Relaxed surfaces of TiSn2O6 (P42/mnm)

Miller indices refer to the conventional cell with roughly a = 4.7 Å, c = 9.4 Å. A slab's termination, or an adsorbate's site, needn't be the most stable one. Unless it was free, the lattice is the bulk crystal's, which may come from another functional.

A (103) slab with Sn4Ti beyond the crystal's formula (54 O, 22 Sn and 10 Ti atoms), relaxed in r2SCAN:
86
Lattice="4.7039 0 0 0 16.9466 0 0 0 30.3344" pbc="T T F"
Sn 3.526 5.614 7.513
O 0.681 5.882 8.38
O 3.492 4.322 9.105
O 3.203 12.747 9.085
Sn 2.49 2.318 9.788
Sn 4.471 10.843 9.786
Sn 4.696 16.417 9.897
Ti 0.206 5.148 10.048
Sn 2.362 7.943 9.966
Ti 2.271 13.458 10.314
O 1.597 15.258 10.593
O 1.374 3.925 10.684
O 0.848 12.407 10.744
O 0.885 1.176 10.77
O 0.884 6.808 10.806
O 1.444 9.642 10.788
O 3.38 2.512 11.673
O 3.738 5.37 11.663
O 3.602 11.006 11.704
O 3.284 8.205 11.836
O 3.31 13.775 11.827
O 3.801 16.636 11.798
Ti 0.042 1.29 12.442
Ti 2.278 9.717 12.479
Sn 2.4 4.077 12.551
Sn 4.68 6.929 12.632
Sn 4.664 12.471 12.649
Sn 2.345 15.438 12.592
O 1.393 0.127 13.311
O 0.941 2.853 13.289
O 1.448 5.718 13.411
O 0.959 8.575 13.369
O 1.417 11.295 13.358
O 0.895 14.196 13.386
O 3.78 1.405 14.243
O 3.287 9.871 14.29
O 3.302 4.279 14.388
O 3.723 7.024 14.428
O 3.312 15.493 14.404
O 3.774 12.729 14.464
Sn 2.366 0.244 15.135
Sn 0.02 2.976 15.141
Ti 2.352 5.835 15.167
Sn 4.684 8.694 15.194
Sn 2.338 11.425 15.2
Ti 0 14.308 15.167
O 0.98 4.645 15.906
O 1.402 7.39 15.947
O 1.392 13.123 15.93
O 0.93 15.887 15.871
O 1.417 1.799 16.045
O 0.923 10.265 16.091
O 3.256 5.952 16.924
O 3.809 14.419 16.948
O 3.287 0.374 16.976
O 3.745 3.095 16.965
O 3.763 8.817 17.045
O 3.311 11.542 17.023
Sn 0.024 4.74 17.702
Sn 2.359 13.178 17.742
Sn 0.04 16.145 17.685
Sn 2.304 7.593 17.783
Ti 2.426 1.952 17.855
Ti 4.662 10.379 17.892
O 1.42 3.464 18.499
O 0.903 11.98 18.536
O 1.394 14.841 18.508
O 1.102 0.664 18.631
O 0.966 6.299 18.672
O 1.324 9.158 18.661
O 3.26 2.028 19.546
O 3.82 4.861 19.529
O 3.819 10.494 19.564
O 3.856 16.209 19.591
O 3.33 7.744 19.65
O 3.107 13.358 19.742
Ti 2.433 15.158 20.02
Ti 4.498 6.522 20.287
Sn 2.342 3.726 20.369
Sn 0.008 12.199 20.437
Sn 0.233 0.827 20.548
Sn 2.214 9.351 20.546
O 1.212 7.347 21.23
O 1.501 15.868 21.25
O 4.023 5.788 21.955
Sn 1.178 6.055 22.822

A (103) slab with Sn4Ti2O4 beyond the crystal's formula (52 O, 20 Sn and 10 Ti atoms), relaxed in r2SCAN:
82
Lattice="4.7039 0 0 0 16.9466 0 0 0 26.6301" pbc="T T F"
O 3.849 8.213 7.226
O 3.207 16.686 7.226
Sn 2.59 6.339 7.882
Sn 4.466 14.812 7.882
Sn 0.028 3.44 8.033
Sn 2.324 11.913 8.033
Ti 2.271 0.457 8.453
Ti 0.081 8.931 8.453
O 1.61 2.254 8.737
O 0.742 10.728 8.737
O 0.929 5.118 8.939
O 1.506 7.885 8.876
O 1.423 13.592 8.939
O 0.846 16.358 8.876
O 3.445 6.455 9.821
O 3.611 14.929 9.821
O 3.815 3.607 9.944
O 3.241 12.08 9.944
O 3.303 0.748 9.973
O 3.753 9.221 9.973
Ti 0.061 5.183 10.578
Ti 2.291 13.656 10.578
Sn 2.353 2.414 10.744
Sn 4.703 10.887 10.744
Sn 2.388 7.921 10.784
Sn 4.667 16.394 10.784
O 0.894 1.174 11.53
O 1.401 4.04 11.473
O 0.931 6.745 11.484
O 1.458 9.647 11.53
O 0.951 12.514 11.473
O 1.421 15.219 11.484
O 3.769 5.325 12.407
O 3.287 13.798 12.407
O 3.313 2.462 12.558
O 3.28 8.173 12.6
O 3.743 10.936 12.558
O 3.776 16.646 12.6
Ti 0 1.278 13.315
Sn 2.368 4.159 13.301
Sn 0.016 6.872 13.329
Ti 2.352 9.752 13.315
Sn 4.688 12.632 13.301
Sn 2.336 15.345 13.329
O 0.928 2.857 14.03
O 1.424 11.331 14.03
O 1.391 0.095 14.072
O 0.961 8.568 14.072
O 1.417 5.706 14.223
O 0.935 14.179 14.223
O 3.81 1.383 15.101
O 3.283 4.285 15.147
O 3.246 9.856 15.101
O 3.773 12.758 15.147
O 3.753 6.99 15.157
O 3.303 15.463 15.157
Sn 0.036 3.109 15.846
Sn 2.315 11.582 15.846
Sn 2.351 0.143 15.886
Sn 0.001 8.617 15.886
Ti 2.413 5.847 16.052
Ti 4.643 14.32 16.052
O 1.401 1.809 16.657
O 1.463 7.423 16.686
O 0.951 10.282 16.657
O 0.889 15.896 16.686
O 1.093 4.575 16.809
O 1.259 13.048 16.809
O 3.281 5.912 17.691
O 3.774 14.385 17.691
O 3.858 3.146 17.754
O 3.198 11.619 17.754
O 3.094 0.303 17.893
O 3.962 8.776 17.893
Ti 2.433 2.099 18.177
Ti 4.623 10.573 18.177
Sn 2.38 7.59 18.597
Sn 4.676 16.064 18.597
Sn 0.238 4.691 18.748
Sn 2.114 13.164 18.748
O 1.497 2.817 19.405
O 0.855 11.29 19.405

A (103) slab with Sn12Ti2 beyond the crystal's formula (84 O, 40 Sn and 16 Ti atoms), relaxed in r2SCAN:
140
Lattice="9.4078 0 0 0 16.9466 0 0 0 27.7299" pbc="T T F"
Sn 2.461 13.88 7.129
Sn 5.087 3.469 7.52
Sn 8.05 4.884 7.468
Sn 9.044 14.407 7.478
O 6.088 5.18 8.346
O 9.185 6.118 8.628
O 7.87 13.261 8.824
O 3.094 12.863 8.851
O 3.846 4.082 9.068
O 8.581 3.695 9.157
Sn 7.21 2.124 9.796
Sn 2.497 2.32 9.856
Sn 7.105 8.048 9.874
Sn 4.559 10.712 9.854
Sn 9.347 10.7 9.872
Sn 4.589 16.455 9.925
Sn 9.297 16.595 9.87
Ti 5.069 5.081 10.031
Sn 2.371 7.87 9.956
Ti 0.062 5.055 10.099
Ti 2.119 13.6 10.145
Ti 6.926 13.583 10.255
O 1.532 4.024 10.632
O 5.556 12.442 10.635
O 6.245 15.29 10.582
O 5.609 6.834 10.654
O 0.846 12.443 10.702
O 1.44 15.352 10.65
O 6.151 3.873 10.765
O 1.458 9.622 10.808
O 5.563 1.132 10.85
O 0.909 1.213 10.851
O 0.969 6.72 10.853
O 6.123 9.695 10.852
O 3.83 5.35 11.627
O 3.265 13.82 11.637
O 8.056 2.43 11.741
O 8.41 5.323 11.657
O 3.635 11.002 11.715
O 8.351 10.986 11.7
O 3.385 2.489 11.76
O 3.336 8.224 11.831
O 8.004 8.205 11.801
O 7.991 13.778 11.753
O 3.758 16.639 11.844
O 8.49 16.638 11.817
Ti 0.04 1.287 12.503
Ti 4.721 1.254 12.509
Sn 2.431 4.126 12.535
Ti 2.352 9.704 12.514
Ti 7.017 9.722 12.511
Sn 7.096 4.017 12.597
Sn 0.002 6.907 12.602
Sn 4.747 6.915 12.572
Sn 4.659 12.549 12.566
Sn 9.349 12.495 12.636
Sn 2.281 15.41 12.57
Sn 7.041 15.444 12.59
O 0.954 2.88 13.274
O 0.982 8.566 13.344
O 1.399 11.293 13.332
O 6.096 11.317 13.33
O 5.605 14.206 13.321
O 1.376 0.111 13.357
O 6.105 0.123 13.362
O 5.648 2.815 13.359
O 1.422 5.678 13.442
O 6.15 5.685 13.412
O 5.684 8.563 13.36
O 0.898 14.148 13.376
O 3.258 9.901 14.319
O 7.986 9.908 14.287
O 3.803 1.38 14.409
O 8.511 1.438 14.354
O 3.312 4.27 14.4
O 8.009 4.293 14.398
O 3.724 7.024 14.37
O 8.426 7.02 14.386
O 3.76 12.771 14.371
O 3.303 15.463 14.368
O 8.032 15.476 14.373
O 8.454 12.706 14.456
Sn 2.367 0.142 15.14
Sn 0.06 3.092 15.094
Sn 9.406 8.678 15.128
Sn 2.312 11.569 15.133
Sn 7.127 0.176 15.16
Sn 4.749 3.038 15.164
Ti 2.392 5.864 15.22
Ti 7.055 5.882 15.216
Sn 4.661 8.671 15.158
Sn 6.977 11.461 15.195
Ti 4.687 14.333 15.221
Ti 9.367 14.299 15.227
O 1.404 7.381 15.93
O 6.071 7.363 15.899
O 0.917 15.895 15.913
O 5.65 15.894 15.886
O 1.417 1.808 15.977
O 1.056 4.6 16.03
O 5.773 4.584 16.016
O 6.023 13.098 15.97
O 1.351 13.156 15.989
O 6.143 1.766 16.093
O 5.578 10.236 16.103
O 0.998 10.264 16.073
O 3.286 5.891 16.877
O 7.95 5.964 16.922
O 8.437 8.867 16.877
O 8.498 14.374 16.878
O 3.845 14.454 16.88
O 8.562 3.143 17.027
O 3.257 11.713 16.966
O 7.968 0.235 17.08
O 3.163 0.296 17.148
O 3.851 3.145 17.095
O 3.798 8.752 17.076
O 7.876 11.563 17.098
Ti 2.482 2.003 17.476
Ti 7.288 1.988 17.585
Ti 9.346 10.531 17.631
Ti 4.339 10.505 17.698
Sn 7.036 7.716 17.775
Sn 4.819 16.078 17.805
Sn 0.061 4.886 17.858
Sn 4.85 4.873 17.877
Sn 2.303 7.538 17.856
Sn 6.911 13.267 17.874
Sn 2.197 13.462 17.934
Sn 0.109 15.939 17.86
O 0.826 11.891 18.573
O 5.562 11.503 18.662
O 1.538 2.325 18.907
O 6.312 2.73 18.876
O 0.225 9.466 19.1
O 3.32 10.407 19.384
Sn 0.362 1.179 20.25
Sn 4.321 12.116 20.21
Sn 1.358 10.701 20.261
Sn 6.946 1.714 20.598

A (103) slab with Sn10Ti2O2 beyond the crystal's formula (86 O, 38 Sn and 16 Ti atoms), relaxed in r2SCAN:
140
Lattice="9.4078 0 0 0 16.9466 0 0 0 27.7299" pbc="T T F"
Sn 7.644 0.451 7.292
Sn 3.886 0.719 7.389
O 5.782 0.864 8.183
Sn 2.206 14.318 8.422
O 2.74 16.299 8.759
O 8.214 1.603 8.942
O 7.531 16.047 8.943
O 3.171 1.842 8.954
O 3.934 8.2 9.055
O 8.57 8.275 9.063
Sn 9.327 3.436 9.739
Sn 4.631 3.521 9.741
Sn 2.518 6.233 9.823
Sn 8.997 14.888 9.752
Sn 7.217 6.245 9.856
Sn 4.845 14.655 9.93
Ti 6.871 0.736 9.984
Sn 2.51 11.543 10.03
Sn 7.148 11.748 9.96
Ti 2.239 0.689 10.11
Ti 4.789 8.864 10.34
Ti 0.044 8.867 10.36
O 1.838 13.573 10.501
O 5.499 10.679 10.65
O 0.769 16.452 10.553
O 6.005 2.253 10.698
O 0.739 10.685 10.658
O 5.55 16.42 10.668
O 1.258 2.178 10.755
O 1.512 7.867 10.756
O 6.217 7.859 10.819
O 6.311 13.537 10.751
O 1.011 5.144 10.967
O 5.706 5.14 10.973
O 3.239 0.745 11.649
O 7.894 0.769 11.622
O 3.687 3.659 11.681
O 8.396 3.676 11.68
O 3.478 6.474 11.71
O 8.196 6.501 11.725
O 3.789 14.849 11.729
O 8.406 14.87 11.714
O 3.695 9.241 11.826
O 8.401 9.227 11.878
O 3.277 12.012 11.907
O 7.944 12.031 11.888
Ti 2.382 13.686 12.377
Sn 7.019 2.41 12.537
Ti 0.04 5.136 12.462
Ti 4.736 5.121 12.477
Ti 7.084 13.638 12.55
Sn 4.719 16.517 12.546
Sn 9.38 16.548 12.484
Sn 2.296 2.426 12.559
Sn 4.765 10.803 12.643
Sn 9.401 10.826 12.649
Sn 2.376 7.887 12.665
Sn 7.1 7.897 12.735
O 1.443 15.249 13.149
O 0.935 12.531 13.226
O 5.654 12.515 13.291
O 6.138 15.226 13.258
O 0.97 1.13 13.386
O 5.664 1.152 13.391
O 1.326 3.99 13.425
O 6.038 3.975 13.414
O 0.925 6.742 13.416
O 5.64 6.718 13.407
O 1.432 9.613 13.433
O 6.153 9.598 13.492
O 3.255 13.822 14.237
O 3.37 2.499 14.316
O 8.082 2.483 14.305
O 3.744 5.322 14.339
O 8.438 5.344 14.344
O 7.976 13.808 14.297
O 3.768 16.703 14.323
O 8.483 16.679 14.314
O 3.754 10.906 14.439
O 3.27 8.195 14.472
O 8.472 10.889 14.503
O 7.965 8.172 14.581
Sn 2.308 15.524 14.995
Sn 0.006 12.594 15.081
Sn 4.642 12.618 15.087
Sn 7.031 15.533 15.065
Sn 7.111 4.048 15.171
Sn 2.389 4.063 15.193
Sn 0.028 6.873 15.246
Sn 4.689 6.903 15.184
Ti 2.324 9.783 15.18
Ti 9.368 1.338 15.268
Ti 4.671 1.353 15.253
Ti 7.026 9.734 15.352
O 1.463 11.39 15.842
O 6.131 11.409 15.823
O 1.007 14.193 15.852
O 5.713 14.18 15.904
O 5.93 0 16.02
O 1.012 2.798 16.049
O 5.721 2.815 16.049
O 1.002 8.551 16.016
O 5.619 8.571 16
O 1.212 16.92 16.005
O 1.514 5.705 16.108
O 6.169 5.729 16.081
O 3.701 1.334 16.757
O 8.397 1.33 16.763
O 3.191 15.561 16.911
O 3.403 4.221 17.032
O 8.15 4.296 16.975
O 3.097 9.884 16.979
O 7.896 15.553 16.974
O 3.858 7 17.062
O 3.909 12.742 17.08
O 8.669 12.736 17.072
O 8.639 6.968 17.177
O 7.57 9.847 17.229
Ti 4.619 14.557 17.39
Ti 9.364 14.554 17.37
Ti 7.168 5.785 17.62
Ti 2.537 5.738 17.746
Sn 6.898 11.877 17.7
Sn 4.563 8.766 17.799
Sn 2.26 11.672 17.77
Sn 2.191 0.229 17.874
Sn 6.889 0.241 17.906
Sn 0.081 3.037 17.991
Sn 4.777 2.953 17.989
Sn 0.411 8.532 17.977
O 0.837 15.145 18.667
O 5.474 15.221 18.675
O 6.237 4.632 18.776
O 1.194 4.871 18.787
O 1.877 7.374 18.786
O 6.668 7.121 18.971
Sn 7.202 9.103 19.308
O 3.626 5.61 19.547
Sn 5.522 5.755 20.341
Sn 1.764 6.023 20.438

A (103) slab with Sn8O4 beyond the crystal's formula (52 O, 24 Sn and 8 Ti atoms), relaxed in r2SCAN:
84
Lattice="4.7039 0 0 0 16.9466 0 0 0 27.7299" pbc="T T F"
Sn 3.405 1.067 7.338
Sn 4.509 14.745 7.285
Sn 2.743 4.889 7.475
Sn 1.82 11.745 7.528
O 0.389 16.713 7.961
O 1.37 13.698 8.134
O 0.823 4.891 8.283
O 3.082 2.969 8.399
O 3.059 12.083 9.139
O 3.284 5.881 9.233
O 3.693 14.788 9.191
O 2.984 0.566 9.294
Sn 2.565 7.937 9.782
Ti 0.233 5.301 9.923
Sn 0.042 10.849 9.86
Ti 2.313 13.634 9.953
Sn 4.624 16.429 9.994
Sn 2.317 2.272 10.14
O 0.928 6.871 10.587
O 0.725 1.238 10.744
O 0.872 12.574 10.694
O 1.434 15.302 10.694
O 1.431 3.973 10.772
O 1.439 9.664 10.874
O 3.301 8.127 11.739
O 3.742 10.896 11.675
O 3.205 13.746 11.703
O 3.325 2.463 11.847
O 3.897 5.25 11.752
O 3.809 16.627 11.875
Ti 2.32 9.676 12.445
Sn 4.656 12.508 12.535
Sn 2.403 4.168 12.613
Sn 0.011 6.91 12.578
Sn 2.329 15.391 12.554
Ti 0.013 1.282 12.651
O 1.434 0.138 13.317
O 0.928 2.854 13.337
O 0.968 8.558 13.331
O 1.457 11.342 13.259
O 1.464 5.762 13.418
O 0.86 14.223 13.379
O 3.24 9.824 14.312
O 3.844 1.363 14.351
O 3.736 7.028 14.399
O 3.775 12.732 14.392
O 3.27 15.448 14.413
O 3.247 4.244 14.471
Sn 2.301 11.419 15.117
Ti 4.691 14.305 15.079
Sn 2.375 0.195 15.175
Sn 0.048 3.079 15.195
Sn 4.693 8.677 15.151
Ti 2.384 5.91 15.285
O 1.379 13.123 15.883
O 0.895 15.906 15.855
O 1.499 1.84 16.027
O 1.403 7.459 15.991
O 0.807 10.337 15.978
O 0.962 4.69 16.055
O 3.265 5.923 16.856
O 3.27 0.284 17.035
O 3.832 3.012 17.036
O 3.273 11.613 16.958
O 3.979 14.348 16.985
O 3.776 8.715 17.143
Sn 2.387 13.314 17.589
Sn 0.08 16.104 17.736
Ti 2.391 1.953 17.777
Ti 4.471 10.286 17.806
Sn 4.662 4.737 17.869
Sn 2.139 7.65 17.948
O 1.72 15.02 18.436
O 1.011 0.799 18.539
O 1.42 9.706 18.497
O 1.644 3.503 18.591
O 1.621 12.617 19.33
O 3.881 10.696 19.447
O 3.334 1.888 19.596
O 4.315 15.82 19.769
Sn 2.884 3.841 20.202
Sn 1.961 10.698 20.255
Sn 0.195 0.841 20.445
Sn 1.299 14.519 20.392

A (103) slab (48 O, 16 Sn and 8 Ti atoms), relaxed in r2SCAN:
72
Lattice="4.7039 0 0 0 16.9466 0 0 0 24.2194" pbc="T T F"
O 3.258 0.74 7.348
O 3.797 9.214 7.348
O 3.411 6.355 7.432
O 3.645 14.828 7.432
O 3.827 3.639 7.504
O 3.228 12.112 7.504
Ti 4.486 5.118 8.225
Ti 2.57 13.592 8.225
Sn 2.523 2.296 8.297
Sn 2.56 7.946 8.275
Sn 4.533 10.77 8.297
Sn 4.496 16.419 8.275
O 1.461 3.983 8.888
O 0.988 6.82 8.907
O 0.89 12.456 8.888
O 1.364 15.294 8.907
O 0.88 1.183 9.017
O 1.472 9.656 9.017
O 3.838 5.279 9.982
O 3.218 13.753 9.982
O 3.321 2.441 10.138
O 3.291 8.183 10.143
O 3.735 10.914 10.138
O 3.765 16.657 10.143
Ti 0.084 1.291 10.812
Sn 2.311 4.113 10.776
Sn 0.097 6.958 10.774
Ti 2.268 9.764 10.812
Sn 0.041 12.586 10.776
Sn 2.255 15.432 10.774
O 1.423 0.156 11.613
O 0.888 2.873 11.581
O 1.492 5.767 11.623
O 0.929 8.63 11.613
O 1.464 11.347 11.581
O 0.86 14.24 11.623
O 3.844 1.346 12.596
O 3.239 4.24 12.639
O 3.775 6.957 12.607
O 3.212 9.819 12.596
O 3.816 12.713 12.639
O 3.281 15.43 12.607
Sn 2.449 0.155 13.446
Sn 4.663 3 13.443
Ti 2.436 5.822 13.408
Sn 4.607 8.628 13.446
Sn 2.393 11.474 13.443
Ti 4.62 14.296 13.408
O 0.969 4.672 14.081
O 1.413 7.403 14.077
O 1.383 13.145 14.081
O 0.939 15.876 14.077
O 1.486 1.834 14.238
O 0.866 10.307 14.238
O 3.232 5.931 15.203
O 3.824 14.404 15.203
O 3.34 0.293 15.313
O 3.813 3.13 15.331
O 3.716 8.766 15.313
O 3.242 11.604 15.331
Sn 0.171 4.817 15.922
Sn 2.144 7.641 15.944
Sn 2.181 13.29 15.922
Sn 0.208 16.114 15.944
Ti 2.134 1.995 15.995
Ti 0.218 10.468 15.995
O 1.475 3.474 16.715
O 0.876 11.947 16.715
O 1.059 0.759 16.788
O 1.293 9.232 16.788
O 0.906 6.373 16.872
O 1.445 14.846 16.872
